Relaxed structures from a DFT study of C at the Σ11 (113)[1-10] symmetric tilt grain boundary in fcc Cu

They can include metastable forms and reference structures, such as a clean host or a free molecule. Learned potentials proposed many of the starting structures, and made any amorphous part.

A periodic cell (CCu176), relaxed in r2SCAN with the first 24 atoms held:
177
Lattice="5.0567 -8.3857 0 5.0567 8.3857 0 0 0 24.0057" pbc="T T T"
Cu 5.689 -6.271 0
Cu 1.896 -2.078 0
Cu 4.424 -2.078 0
Cu 6.953 -2.078 0
Cu 3.16 2.115 0
Cu 5.689 2.115 0
Cu 8.217 2.115 0
Cu 4.424 6.308 0
Cu 3.16 -3.997 1.195
Cu 5.689 -3.997 1.195
Cu 1.896 0.196 1.195
Cu 4.425 0.196 1.195
Cu 6.953 0.196 1.195
Cu 9.481 0.196 1.195
Cu 3.16 4.389 1.195
Cu 5.689 4.389 1.195
Cu 3.16 -3.997 22.811
Cu 5.689 -3.997 22.811
Cu 1.896 0.196 22.811
Cu 4.425 0.196 22.811
Cu 6.953 0.196 22.811
Cu 9.481 0.196 22.811
Cu 3.16 4.389 22.811
Cu 5.689 4.389 22.811
Cu 4.427 -5.908 2.193
Cu 3.166 -1.718 2.201
Cu 5.689 -1.719 2.202
Cu 8.22 -1.716 2.194
Cu 1.901 2.476 2.19
Cu 4.428 2.478 2.195
Cu 6.954 2.477 2.193
Cu 5.693 6.67 2.193
Cu 4.43 -3.61 3.332
Cu 6.963 -3.609 3.316
Cu 0.637 0.58 3.314
Cu 3.167 0.58 3.313
Cu 5.689 0.582 3.313
Cu 8.22 0.582 3.316
Cu 4.431 4.776 3.315
Cu 6.955 4.776 3.317
Cu 5.707 -5.518 4.346
Cu 8.215 2.87 4.348
Cu 1.903 -1.326 4.356
Cu 4.432 -1.312 4.373
Cu 6.961 -1.322 4.357
Cu 3.171 2.866 4.356
Cu 5.693 2.867 4.358
Cu 4.432 7.054 4.358
Cu 1.92 0.959 5.443
Cu 6.943 0.964 5.445
Cu 9.488 0.955 5.437
Cu 3.158 -3.199 5.46
Cu 5.711 -3.2 5.457
Cu 4.431 0.975 5.46
Cu 3.173 5.157 5.456
Cu 5.696 5.156 5.456
Cu 4.437 -5.081 6.442
Cu 6.991 -5.129 6.508
Cu 0.646 -0.962 6.511
Cu 8.225 -0.958 6.513
Cu 3.167 -0.927 6.534
Cu 5.699 -0.924 6.534
Cu 4.434 3.252 6.524
Cu 6.935 3.261 6.515
Cu 5.776 -7.117 7.591
Cu 1.891 -2.828 7.625
Cu 4.436 -2.8 7.634
Cu 6.981 -2.831 7.625
Cu 3.189 1.343 7.632
Cu 5.674 1.347 7.634
Cu 8.138 1.274 7.597
Cu 4.436 5.533 7.619
C 4.433 -5.905 8.175
Cu 3.093 -4.675 8.726
Cu 5.785 -4.685 8.719
Cu 1.918 -0.584 8.698
Cu 4.432 -0.562 8.704
Cu 6.946 -0.583 8.698
Cu 9.489 -0.611 8.69
Cu 3.193 3.623 8.688
Cu 5.68 3.627 8.69
Cu 3.166 -2.454 9.84
Cu 5.704 -2.46 9.835
Cu 8.23 -2.493 9.813
Cu 1.932 1.708 9.835
Cu 4.436 1.715 9.822
Cu 6.939 1.712 9.841
Cu 5.701 5.896 9.812
Cu 4.434 -6.714 9.915
Cu 0.651 -0.234 10.841
Cu 3.168 -0.198 10.844
Cu 5.691 -0.199 10.843
Cu 8.209 -0.232 10.842
Cu 4.435 3.979 10.837
Cu 4.436 -4.379 10.861
Cu 6.985 -4.393 10.852
Cu 6.942 3.998 10.857
Cu 5.717 -6.325 12.049
Cu 1.916 -2.128 12.04
Cu 4.444 -2.115 12.036
Cu 6.971 -2.13 12.038
Cu 3.183 2.066 12.036
Cu 5.708 2.068 12.037
Cu 4.443 6.243 12.024
Cu 8.229 2.063 12.052
Cu 4.453 -4.4 13.233
Cu 6.977 -4.403 13.231
Cu 0.658 -0.212 13.228
Cu 3.188 -0.207 13.228
Cu 5.72 -0.206 13.227
Cu 8.248 -0.212 13.228
Cu 4.451 3.982 13.224
Cu 6.983 3.984 13.235
Cu 4.449 -6.676 14.243
Cu 3.184 -2.482 14.235
Cu 5.712 -2.481 14.235
Cu 8.241 -2.484 14.23
Cu 1.921 1.707 14.238
Cu 4.449 1.708 14.231
Cu 6.977 1.705 14.24
Cu 5.709 5.9 14.23
Cu 3.182 -4.774 15.357
Cu 5.711 -4.774 15.357
Cu 1.917 -0.581 15.355
Cu 4.446 -0.58 15.355
Cu 6.974 -0.581 15.355
Cu 9.502 -0.581 15.355
Cu 3.183 3.612 15.353
Cu 5.71 3.611 15.354
Cu 5.707 -7.056 16.402
Cu 1.912 -2.862 16.396
Cu 4.442 -2.864 16.396
Cu 6.972 -2.861 16.397
Cu 3.178 1.331 16.398
Cu 5.704 1.331 16.398
Cu 8.234 1.33 16.402
Cu 4.442 5.523 16.396
Cu 4.439 -5.154 17.496
Cu 6.968 -5.153 17.494
Cu 0.646 -0.962 17.495
Cu 3.175 -0.962 17.494
Cu 5.703 -0.962 17.494
Cu 8.232 -0.961 17.496
Cu 4.439 3.233 17.494
Cu 6.967 3.231 17.493
Cu 3.17 -3.246 18.546
Cu 5.7 -3.245 18.546
Cu 1.908 0.947 18.548
Cu 4.435 0.947 18.548
Cu 6.963 0.947 18.547
Cu 3.172 5.14 18.548
Cu 5.7 5.14 18.548
Cu 9.492 0.948 18.55
Cu 5.698 -5.537 19.646
Cu 1.904 -1.344 19.645
Cu 4.432 -1.345 19.644
Cu 6.961 -1.345 19.645
Cu 3.168 2.849 19.644
Cu 5.698 2.848 19.643
Cu 8.224 2.848 19.645
Cu 4.433 7.041 19.646
Cu 4.429 -3.626 20.685
Cu 6.957 -3.624 20.687
Cu 0.636 0.568 20.687
Cu 3.165 0.568 20.687
Cu 5.693 0.567 20.687
Cu 8.221 0.567 20.686
Cu 4.429 4.76 20.687
Cu 6.958 4.761 20.686
Cu 4.426 -5.916 21.809
Cu 3.162 -1.722 21.808
Cu 5.69 -1.722 21.808
Cu 8.218 -1.722 21.809
Cu 1.899 2.47 21.808
Cu 4.427 2.47 21.806
Cu 6.954 2.47 21.808
Cu 5.691 6.664 21.809

A periodic cell (CCu175), relaxed in r2SCAN with the first 24 atoms held:
176
Lattice="5.0567 -8.3857 0 5.0567 8.3857 0 0 0 24.0057" pbc="T T T"
Cu 5.689 -6.271 0
Cu 1.896 -2.078 0
Cu 4.424 -2.078 0
Cu 6.953 -2.078 0
Cu 3.16 2.115 0
Cu 5.689 2.115 0
Cu 8.217 2.115 0
Cu 4.424 6.308 0
Cu 3.16 -3.997 1.195
Cu 5.689 -3.997 1.195
Cu 1.896 0.196 1.195
Cu 4.425 0.196 1.195
Cu 6.953 0.196 1.195
Cu 9.481 0.196 1.195
Cu 3.16 4.389 1.195
Cu 5.689 4.389 1.195
Cu 3.16 -3.997 22.811
Cu 5.689 -3.997 22.811
Cu 1.896 0.196 22.811
Cu 4.425 0.196 22.811
Cu 6.953 0.196 22.811
Cu 9.481 0.196 22.811
Cu 3.16 4.389 22.811
Cu 5.689 4.389 22.811
Cu 4.426 -5.915 2.204
Cu 3.162 -1.722 2.202
Cu 5.692 -1.721 2.203
Cu 8.22 -1.722 2.205
Cu 1.898 2.471 2.204
Cu 4.427 2.471 2.202
Cu 6.955 2.472 2.204
Cu 5.69 6.663 2.204
Cu 4.428 -3.624 3.325
Cu 6.956 -3.626 3.328
Cu 0.636 0.568 3.329
Cu 3.164 0.567 3.329
Cu 5.695 0.567 3.327
Cu 8.222 0.568 3.331
Cu 4.429 4.76 3.328
Cu 6.959 4.761 3.328
Cu 5.695 -5.537 4.374
Cu 1.903 -1.344 4.374
Cu 4.431 -1.346 4.371
Cu 6.961 -1.344 4.376
Cu 3.167 2.848 4.373
Cu 5.698 2.849 4.375
Cu 8.226 2.849 4.376
Cu 4.433 7.044 4.376
Cu 3.172 -3.246 5.473
Cu 5.696 -3.249 5.472
Cu 1.901 0.949 5.478
Cu 4.438 0.947 5.468
Cu 6.968 0.95 5.479
Cu 9.493 0.951 5.483
Cu 3.17 5.141 5.47
Cu 5.701 5.141 5.472
Cu 4.439 -5.153 6.537
Cu 6.963 -5.154 6.53
Cu 0.646 -0.96 6.535
Cu 3.172 -0.963 6.526
Cu 5.7 -0.962 6.523
Cu 8.232 -0.958 6.535
Cu 4.438 3.232 6.527
Cu 6.972 3.231 6.537
Cu 1.916 -2.868 7.627
Cu 4.44 -2.861 7.631
Cu 6.962 -2.866 7.622
Cu 3.181 1.328 7.614
Cu 5.707 1.331 7.627
Cu 4.439 5.522 7.623
Cu 5.698 -7.047 7.657
Cu 8.242 1.333 7.655
Cu 3.187 -4.781 8.695
Cu 5.702 -4.781 8.696
Cu 1.916 -0.579 8.676
Cu 4.441 -0.58 8.667
Cu 6.963 -0.584 8.671
Cu 9.503 -0.582 8.677
Cu 3.174 3.613 8.67
Cu 5.704 3.613 8.673
Cu 3.171 -2.469 9.794
Cu 5.71 -2.478 9.798
Cu 8.233 -2.489 9.786
Cu 1.947 1.721 9.783
Cu 4.443 1.713 9.799
Cu 6.957 1.721 9.795
Cu 5.708 5.897 9.791
Cu 4.479 -6.663 9.903
Cu 4.441 -4.351 10.815
Cu 6.96 -4.411 10.812
Cu 0.697 -0.204 10.797
Cu 3.191 -0.2 10.806
Cu 5.697 -0.206 10.805
Cu 8.197 -0.234 10.79
Cu 4.423 3.983 10.806
Cu 6.957 3.995 10.811
Cu 6.969 -2.154 12.003
Cu 1.936 -2.126 12.004
Cu 4.455 -2.111 12.004
C 9.519 0.693 11.992
Cu 3.155 2.069 12.003
Cu 5.699 2.077 12.005
Cu 8.237 2.159 12.01
Cu 4.45 6.205 12.002
Cu 4.454 -4.352 13.192
Cu 6.971 -4.409 13.195
Cu 0.708 -0.188 13.196
Cu 3.204 -0.198 13.198
Cu 5.712 -0.205 13.202
Cu 8.213 -0.232 13.218
Cu 4.433 3.985 13.204
Cu 6.966 3.999 13.198
Cu 4.485 -6.66 14.116
Cu 3.18 -2.468 14.212
Cu 5.719 -2.477 14.209
Cu 8.239 -2.487 14.225
Cu 1.953 1.726 14.221
Cu 4.449 1.715 14.208
Cu 6.963 1.722 14.218
Cu 5.713 5.905 14.209
Cu 3.193 -4.779 15.312
Cu 5.71 -4.776 15.313
Cu 1.924 -0.574 15.324
Cu 4.452 -0.577 15.339
Cu 6.973 -0.582 15.337
Cu 9.512 -0.578 15.327
Cu 3.18 3.614 15.339
Cu 5.71 3.617 15.335
Cu 5.705 -7.045 16.351
Cu 1.921 -2.864 16.374
Cu 4.446 -2.858 16.375
Cu 6.967 -2.864 16.387
Cu 3.187 1.33 16.392
Cu 5.712 1.332 16.382
Cu 8.249 1.334 16.355
Cu 4.444 5.526 16.382
Cu 6.969 -5.153 17.477
Cu 4.444 -5.15 17.469
Cu 0.652 -0.957 17.47
Cu 3.177 -0.96 17.479
Cu 5.706 -0.961 17.485
Cu 8.237 -0.957 17.473
Cu 4.444 3.235 17.48
Cu 6.977 3.233 17.469
Cu 3.176 -3.245 18.532
Cu 5.699 -3.247 18.536
Cu 4.441 0.947 18.538
Cu 1.906 0.951 18.528
Cu 6.973 0.952 18.527
Cu 9.498 0.952 18.524
Cu 3.174 5.142 18.536
Cu 5.705 5.142 18.532
Cu 5.698 -5.535 19.632
Cu 1.906 -1.342 19.632
Cu 4.433 -1.345 19.636
Cu 6.965 -1.343 19.63
Cu 3.171 2.85 19.633
Cu 5.703 2.85 19.63
Cu 8.229 2.85 19.63
Cu 4.436 7.044 19.63
Cu 4.43 -3.625 20.682
Cu 6.958 -3.625 20.679
Cu 0.638 0.569 20.677
Cu 3.165 0.568 20.677
Cu 5.698 0.569 20.678
Cu 8.224 0.568 20.675
Cu 4.431 4.759 20.679
Cu 6.96 4.761 20.678
Cu 4.428 -5.915 21.801
Cu 3.161 -1.721 21.805
Cu 5.693 -1.721 21.803
Cu 8.22 -1.721 21.801
Cu 1.9 2.471 21.802
Cu 4.429 2.469 21.802
Cu 6.957 2.471 21.802
Cu 5.691 6.664 21.801

A slab (CCu176), relaxed in r2SCAN with the first 24 atoms held:
177
Lattice="5.0567 -8.3857 0 5.0567 8.3857 0 0 0 35.59" pbc="T T F"
Cu 3.157 -3.975 16.061
Cu 5.686 -3.975 16.061
Cu 1.893 0.218 16.061
Cu 4.422 0.218 16.061
Cu 6.95 0.218 16.061
Cu 9.479 0.218 16.061
Cu 3.157 4.411 16.061
Cu 5.686 4.411 16.061
Cu 5.686 -6.247 17.254
Cu 1.893 -2.054 17.254
Cu 4.422 -2.054 17.254
Cu 6.95 -2.054 17.254
Cu 3.158 2.139 17.254
Cu 5.686 2.139 17.254
Cu 8.214 2.139 17.254
Cu 4.422 6.332 17.254
Cu 3.157 -3.977 18.452
Cu 5.686 -3.977 18.452
Cu 1.893 0.216 18.452
Cu 4.422 0.216 18.452
Cu 6.95 0.216 18.452
Cu 9.479 0.216 18.452
Cu 3.157 4.409 18.452
Cu 5.686 4.409 18.452
Cu 4.449 -4.369 6.509
Cu 6.977 -4.369 6.509
Cu 0.656 -0.176 6.51
Cu 3.184 -0.176 6.509
Cu 5.712 -0.176 6.509
Cu 8.242 -0.176 6.51
Cu 4.448 4.016 6.509
Cu 6.977 4.016 6.509
Cu 4.449 -6.656 7.434
Cu 3.185 -2.464 7.433
Cu 5.713 -2.464 7.434
Cu 8.241 -2.464 7.434
Cu 1.921 1.73 7.433
Cu 4.449 1.729 7.434
Cu 6.977 1.729 7.435
Cu 5.713 5.922 7.433
Cu 3.183 -4.776 8.561
Cu 5.711 -4.775 8.561
Cu 1.918 -0.583 8.561
Cu 4.446 -0.583 8.561
Cu 6.975 -0.582 8.561
Cu 9.503 -0.583 8.561
Cu 3.182 3.61 8.561
Cu 5.71 3.61 8.561
Cu 5.708 -7.043 9.625
Cu 1.915 -2.851 9.625
Cu 4.444 -2.851 9.625
Cu 6.972 -2.851 9.626
Cu 3.179 1.342 9.625
Cu 5.707 1.342 9.626
Cu 8.236 1.342 9.627
Cu 4.444 5.535 9.625
Cu 4.44 -5.134 10.71
Cu 6.968 -5.134 10.71
Cu 0.647 -0.941 10.71
Cu 3.176 -0.941 10.71
Cu 5.704 -0.941 10.711
Cu 8.232 -0.941 10.711
Cu 4.44 3.252 10.71
Cu 6.968 3.252 10.71
Cu 3.171 -3.224 11.782
Cu 5.699 -3.224 11.783
Cu 1.906 0.968 11.784
Cu 4.434 0.968 11.783
Cu 6.963 0.968 11.784
Cu 9.492 0.968 11.783
Cu 3.17 5.161 11.783
Cu 5.699 5.161 11.782
Cu 5.695 -5.515 12.871
Cu 1.903 -1.322 12.87
Cu 4.431 -1.322 12.871
Cu 6.96 -1.322 12.872
Cu 3.167 2.871 12.871
Cu 5.695 2.871 12.871
Cu 8.223 2.871 12.871
Cu 4.431 7.063 12.871
Cu 4.426 -3.604 13.929
Cu 6.955 -3.605 13.929
Cu 0.634 0.588 13.929
Cu 3.163 0.588 13.929
Cu 5.69 0.588 13.929
Cu 8.22 0.588 13.928
Cu 4.427 4.781 13.929
Cu 6.955 4.781 13.927
Cu 4.425 -5.892 15.047
Cu 3.16 -1.7 15.046
Cu 5.689 -1.7 15.046
Cu 8.218 -1.7 15.046
Cu 1.896 2.493 15.045
Cu 4.425 2.493 15.046
Cu 6.953 2.493 15.047
Cu 5.69 6.686 15.045
Cu 4.427 -5.893 19.462
Cu 3.16 -1.702 19.463
Cu 5.687 -1.702 19.461
Cu 8.22 -1.702 19.459
Cu 1.897 2.491 19.462
Cu 4.423 2.491 19.463
Cu 6.953 2.491 19.462
Cu 5.689 6.684 19.463
Cu 4.43 -3.603 20.587
Cu 6.957 -3.605 20.586
Cu 0.637 0.586 20.586
Cu 3.165 0.587 20.586
Cu 5.694 0.586 20.584
Cu 8.222 0.587 20.584
Cu 4.428 4.78 20.588
Cu 6.956 4.778 20.588
Cu 5.699 -5.518 21.639
Cu 1.904 -1.324 21.638
Cu 4.431 -1.323 21.639
Cu 6.961 -1.326 21.63
Cu 3.166 2.868 21.64
Cu 5.694 2.868 21.633
Cu 8.227 2.868 21.633
Cu 4.433 7.06 21.64
Cu 3.172 -3.225 22.733
Cu 5.704 -3.228 22.735
Cu 1.908 0.966 22.733
Cu 4.436 0.966 22.726
Cu 6.964 0.965 22.731
Cu 9.492 0.966 22.727
Cu 3.169 5.158 22.734
Cu 5.7 5.161 22.733
Cu 4.441 -5.133 23.796
Cu 6.969 -5.135 23.812
Cu 0.646 -0.936 23.808
Cu 3.175 -0.936 23.809
Cu 5.704 -0.943 23.797
Cu 8.231 -0.942 23.796
Cu 6.968 3.249 23.787
Cu 4.44 3.253 23.796
Cu 5.704 -7.036 24.883
Cu 1.915 -2.848 24.883
Cu 4.445 -2.85 24.883
Cu 6.972 -2.848 24.89
Cu 3.182 1.35 24.883
Cu 5.702 1.34 24.88
Cu 8.238 1.34 24.879
Cu 4.441 5.537 24.883
Cu 3.179 -4.763 25.944
Cu 5.713 3.622 25.946
Cu 5.708 -4.76 25.973
Cu 1.918 -0.565 25.967
Cu 4.447 -0.57 25.975
Cu 6.975 -0.567 25.952
Cu 9.503 -0.567 25.976
Cu 3.185 3.624 25.974
Cu 4.433 -6.677 27.032
Cu 3.187 -2.492 27.024
Cu 5.714 -2.486 27.033
Cu 8.241 -2.485 27.033
Cu 1.918 1.696 27.037
Cu 4.462 1.707 27.033
Cu 6.977 1.693 27.023
Cu 5.712 5.895 27.026
Cu 4.426 -4.372 28.147
Cu 4.476 4.014 28.148
Cu 6.978 3.999 28.136
Cu 6.981 -4.345 28.163
Cu 0.601 -0.228 28.23
Cu 3.241 -0.232 28.229
Cu 5.73 -0.19 28.161
Cu 8.225 -0.19 28.159
C 1.923 0.887 29.017
Cu 1.922 -2.158 29.094
Cu 4.484 -2.14 29.101
Cu 6.98 -2.089 29.107
Cu 5.735 2.108 29.091
Cu 8.224 2.109 29.091
Cu 4.418 6.246 29.1
Cu 5.634 -6.205 29.168
Cu 3.27 2.179 29.167

A slab (CCu175), relaxed in r2SCAN with the first 24 atoms held:
176
Lattice="5.0567 -8.3857 0 5.0567 8.3857 0 0 0 35.59" pbc="T T F"
Cu 3.157 -3.975 16.061
Cu 5.686 -3.975 16.061
Cu 1.893 0.218 16.061
Cu 4.422 0.218 16.061
Cu 6.95 0.218 16.061
Cu 9.479 0.218 16.061
Cu 3.157 4.411 16.061
Cu 5.686 4.411 16.061
Cu 5.686 -6.247 17.254
Cu 1.893 -2.054 17.254
Cu 4.422 -2.054 17.254
Cu 6.95 -2.054 17.254
Cu 3.158 2.139 17.254
Cu 5.686 2.139 17.254
Cu 8.214 2.139 17.254
Cu 4.422 6.332 17.254
Cu 3.157 -3.977 18.452
Cu 5.686 -3.977 18.452
Cu 1.893 0.216 18.452
Cu 4.422 0.216 18.452
Cu 6.95 0.216 18.452
Cu 9.479 0.216 18.452
Cu 3.157 4.409 18.452
Cu 5.686 4.409 18.452
Cu 4.448 -4.369 6.509
Cu 6.976 -4.37 6.509
Cu 0.656 -0.177 6.509
Cu 3.184 -0.177 6.509
Cu 5.712 -0.176 6.509
Cu 8.241 -0.177 6.509
Cu 4.448 4.016 6.509
Cu 6.977 4.016 6.508
Cu 4.448 -6.656 7.432
Cu 3.184 -2.464 7.433
Cu 5.712 -2.463 7.433
Cu 8.241 -2.464 7.433
Cu 1.92 1.729 7.434
Cu 4.448 1.729 7.434
Cu 6.977 1.729 7.433
Cu 5.712 5.922 7.433
Cu 3.182 -4.776 8.56
Cu 5.71 -4.776 8.561
Cu 1.918 -0.583 8.561
Cu 4.446 -0.583 8.561
Cu 6.974 -0.583 8.561
Cu 9.503 -0.583 8.561
Cu 3.182 3.61 8.561
Cu 5.71 3.61 8.56
Cu 5.707 -7.044 9.624
Cu 1.914 -2.851 9.625
Cu 4.443 -2.851 9.625
Cu 6.971 -2.851 9.625
Cu 3.179 1.342 9.626
Cu 5.707 1.342 9.625
Cu 8.236 1.342 9.626
Cu 4.443 5.535 9.625
Cu 4.439 -5.134 10.71
Cu 6.968 -5.134 10.71
Cu 0.647 -0.941 10.711
Cu 3.175 -0.941 10.711
Cu 5.704 -0.941 10.71
Cu 8.232 -0.941 10.71
Cu 4.44 3.252 10.71
Cu 6.968 3.252 10.71
Cu 3.17 -3.224 11.783
Cu 5.699 -3.224 11.783
Cu 1.905 0.969 11.783
Cu 4.435 0.969 11.783
Cu 6.963 0.969 11.783
Cu 9.491 0.969 11.783
Cu 3.17 5.161 11.782
Cu 5.699 5.162 11.784
Cu 5.695 -5.515 12.871
Cu 1.902 -1.322 12.872
Cu 4.431 -1.322 12.871
Cu 6.959 -1.322 12.871
Cu 3.166 2.871 12.871
Cu 5.695 2.871 12.87
Cu 8.223 2.871 12.871
Cu 4.431 7.064 12.871
Cu 4.427 -3.605 13.928
Cu 6.955 -3.605 13.928
Cu 0.634 0.588 13.929
Cu 3.162 0.588 13.928
Cu 5.691 0.589 13.929
Cu 8.22 0.588 13.928
Cu 4.426 4.781 13.929
Cu 6.956 4.781 13.929
Cu 4.424 -5.892 15.046
Cu 3.161 -1.7 15.047
Cu 5.69 -1.7 15.046
Cu 8.218 -1.7 15.046
Cu 1.896 2.493 15.046
Cu 4.425 2.493 15.046
Cu 6.953 2.493 15.046
Cu 5.689 6.686 15.046
Cu 4.424 -5.894 19.46
Cu 3.162 -1.701 19.464
Cu 5.688 -1.702 19.461
Cu 8.216 -1.702 19.46
Cu 1.898 2.491 19.46
Cu 4.426 2.493 19.464
Cu 6.952 2.493 19.464
Cu 5.69 6.684 19.46
Cu 4.428 -3.603 20.59
Cu 6.959 -3.605 20.587
Cu 0.638 0.589 20.582
Cu 3.168 0.59 20.586
Cu 5.688 0.588 20.585
Cu 8.219 0.587 20.584
Cu 4.431 4.782 20.585
Cu 6.957 4.783 20.589
Cu 5.699 -5.515 21.631
Cu 1.902 -1.321 21.637
Cu 4.43 -1.32 21.641
Cu 6.958 -1.324 21.632
Cu 3.171 2.873 21.634
Cu 5.694 2.873 21.643
Cu 8.224 2.87 21.636
Cu 4.434 7.061 21.631
Cu 3.17 -3.22 22.737
Cu 5.703 -3.225 22.733
Cu 1.916 0.966 22.723
Cu 4.431 0.973 22.744
Cu 6.952 0.968 22.72
Cu 9.493 0.962 22.715
Cu 3.177 5.162 22.729
Cu 5.699 5.161 22.738
Cu 4.442 -5.135 23.79
Cu 6.98 -5.135 23.795
Cu 0.642 -0.946 23.806
Cu 3.167 -0.932 23.812
Cu 5.702 -0.933 23.797
Cu 8.229 -0.945 23.788
Cu 4.438 3.255 23.814
Cu 6.965 3.259 23.803
Cu 5.725 -7.059 24.841
Cu 8.219 1.331 24.842
Cu 1.911 -2.834 24.894
Cu 4.446 -2.839 24.882
Cu 6.981 -2.847 24.884
Cu 3.173 1.348 24.916
Cu 5.707 1.356 24.897
Cu 4.438 5.533 24.899
Cu 3.18 -4.743 25.948
Cu 5.731 -4.74 25.919
Cu 1.889 -0.553 26.004
Cu 4.444 -0.561 25.958
Cu 6.969 -0.569 25.957
Cu 9.49 -0.592 25.979
Cu 3.186 3.619 25.996
Cu 5.719 3.637 25.986
Cu 4.447 -6.684 26.87
Cu 3.181 -2.49 27.032
Cu 5.721 -2.486 27.03
Cu 4.472 1.713 27.044
Cu 7.013 1.713 27.033
Cu 5.703 5.899 27.038
Cu 8.224 -2.543 27.065
Cu 1.901 1.722 27.082
Cu 4.502 -4.363 28.143
Cu 3.193 -0.171 28.12
Cu 8.183 -0.202 28.128
Cu 5.702 -0.18 28.166
Cu 4.468 4.025 28.207
Cu 7.044 4.027 28.188
Cu 6.922 -4.505 28.27
C 5.515 -6.067 28.438
Cu 0.58 0.234 28.522
Cu 1.862 -1.947 29.033
Cu 8.532 2.044 29.029
Cu 4.417 -2.081 29.073
Cu 6.964 -2.13 29.083
Cu 3.32 2.052 29.111
Cu 5.843 2.106 29.087
Cu 4.467 6.416 29.053
